Relaxed crystal structures

TlMoBr2Cl4 (C2), relaxed in r2SCAN+U+rVV10:
{"group": "C2", "cell": {"a": 6.479, "b": 11.563, "c": 6.273, "beta": 108.59}, "sites": [["Mo", "2a", 0, 0.161, 0], ["Tl", "2a", 0, 0.8282, 0], ["Br", "4c", 0.2361, 0.0006, 0.262], ["Cl", "4c", 0.2324, 0.3093, 0.242], ["Cl", "4c", 0.7585, 0.165, 0.2337]]}

MoICl6 (C2/m), relaxed in r2SCAN+U+rVV10:
{"group": "C2/m", "cell": {"a": 13.003, "b": 7.372, "c": 5.41, "beta": 122.61}, "sites": [["Mo", "2a", 0, 0, 0], ["I", "2b", 0, 0.5, 0], ["Cl", "4i", 0.1761, 0, -0.0402], ["Cl", "8j", 0.0971, 0.2464, 0.3806]]}

MoSbCl8 (Immm), relaxed in r2SCAN+U+rVV10:
{"group": "Immm", "cell": {"a": 8.579, "b": 7.992, "c": 7.486}, "sites": [["Mo", "2a", 0, 0, 0], ["Sb", "2c", 0, 0, 0.5], ["Cl", "8m", 0.1968, 0, 0.2366], ["Cl", "4g", 0, 0.2888, 0], ["Cl", "4h", 0, 0.3042, 0.5]]}

Cs2MoICl5 (C2/m), relaxed in r2SCAN+U+rVV10:
{"group": "C2/m", "cell": {"a": 18.269, "b": 7.496, "c": 8.082, "beta": 95.25}, "sites": [["Cs", "4i", 0.0177, 0, 0.2409], ["Cs", "4i", 0.2582, 0, 0.7217], ["Mo", "4i", 0.3699, 0, 0.2544], ["I", "4i", 0.4798, 0, 0.8268], ["Cl", "4i", 0.241, 0, 0.294], ["Cl", "8j", 0.1037, 0.2711, 0.5279], ["Cl", "8j", 0.1448, 0.2564, 0.9501]]}

PbMoCl6 (C2), relaxed in r2SCAN+U+rVV10:
{"group": "C2", "cell": {"a": 6.701, "b": 11.627, "c": 6.121, "beta": 111.44}, "sites": [["Pb", "2a", 0, 0, 0], ["Mo", "2a", 0, 0.3321, 0], ["Cl", "4c", 0.2208, 0.3296, 0.7618], ["Cl", "4c", 0.2277, 0.4817, 0.2476], ["Cl", "4c", 0.2298, 0.1846, 0.2503]]}

SnMoCl6 (P2), relaxed in r2SCAN+U+rVV10:
{"group": "P2", "cell": {"a": 6.405, "b": 11.643, "c": 6.185, "beta": 109.92}, "sites": [["Sn", "1a", 0, 0, 0], ["Sn", "1c", 0.5, 0.4898, 0], ["Mo", "1a", 0, 0.3158, 0], ["Mo", "1c", 0.5, 0.8379, 0], ["Cl", "2e", 0.223, 0.1513, 0.2471], ["Cl", "2e", 0.2234, 0.4592, 0.2583], ["Cl", "2e", 0.7548, 0.3122, 0.2298], ["Cl", "2e", 0.7317, 0.6995, 0.2529], ["Cl", "2e", 0.7569, -0.0062, 0.2359], ["Cl", "2e", 0.2511, 0.8506, 0.2361]]}

Cs2MoICl5 (C2), relaxed in r2SCAN+U+rVV10:
{"group": "C2", "cell": {"a": 12.875, "b": 7.436, "c": 12.644, "beta": 105.91}, "sites": [["Cs", "4c", 0.9044, 0.98, 0.1495], ["Cs", "4c", 0.3676, -0.0161, 0.6165], ["Mo", "4c", 0.7321, -0.0194, 0.7452], ["I", "4c", 0.8553, 0.2436, 0.8813], ["Cl", "4c", 0.6253, 0.7467, 0.6278], ["Cl", "4c", 0.8377, 0.7568, 0.8606], ["Cl", "4c", 0.6291, 0.21, 0.6271], ["Cl", "4c", 0.6058, -0.0107, 0.85], ["Cl", "4c", 0.8542, -0.0192, 0.6314]]}

TlMoCl6 (Cm), relaxed in HSE06:
{"group": "Cm", "cell": {"a": 11.579, "b": 7.462, "c": 7.839, "beta": 130.72}, "sites": [["Tl", "2a", 0, 0, 0], ["Mo", "2a", 0.2521, 0, 0.7482], ["Cl", "2a", 0.509, 0, 0.0468], ["Cl", "2a", 0.9965, 0, 0.4505], ["Cl", "4b", 0.2202, 0.2225, 0.9254], ["Cl", "4b", 0.2862, 0.2219, 0.5727]]}

KMoCl6 (P21/m), relaxed in r2SCAN+U+rVV10:
{"group": "P2_1/m", "cell": {"a": 7.564, "b": 7.132, "c": 8.317, "beta": 91.97}, "sites": [["K", "2e", 0.2232, 0.25, 0.0135], ["Mo", "2e", 0.7499, 0.25, 0.2638], ["Cl", "2e", 0.7084, 0.25, 0.5287], ["Cl", "2e", 0.7932, 0.25, 0.9804], ["Cl", "4f", 0.0307, 0.5167, 0.7169], ["Cl", "4f", 0.4673, 0.5169, 0.7863]]}

TlMoCl6 (R-3), relaxed in r2SCAN+U+rVV10:
{"group": "R-3", "cell": {"a": 6.22, "c": 17.186}, "sites": [["Mo", "3a", 0, 0, 0], ["Tl", "3b", 0, 0, 0.5], ["Cl", "18f", 0.3356, 0.3188, 0.081]]}
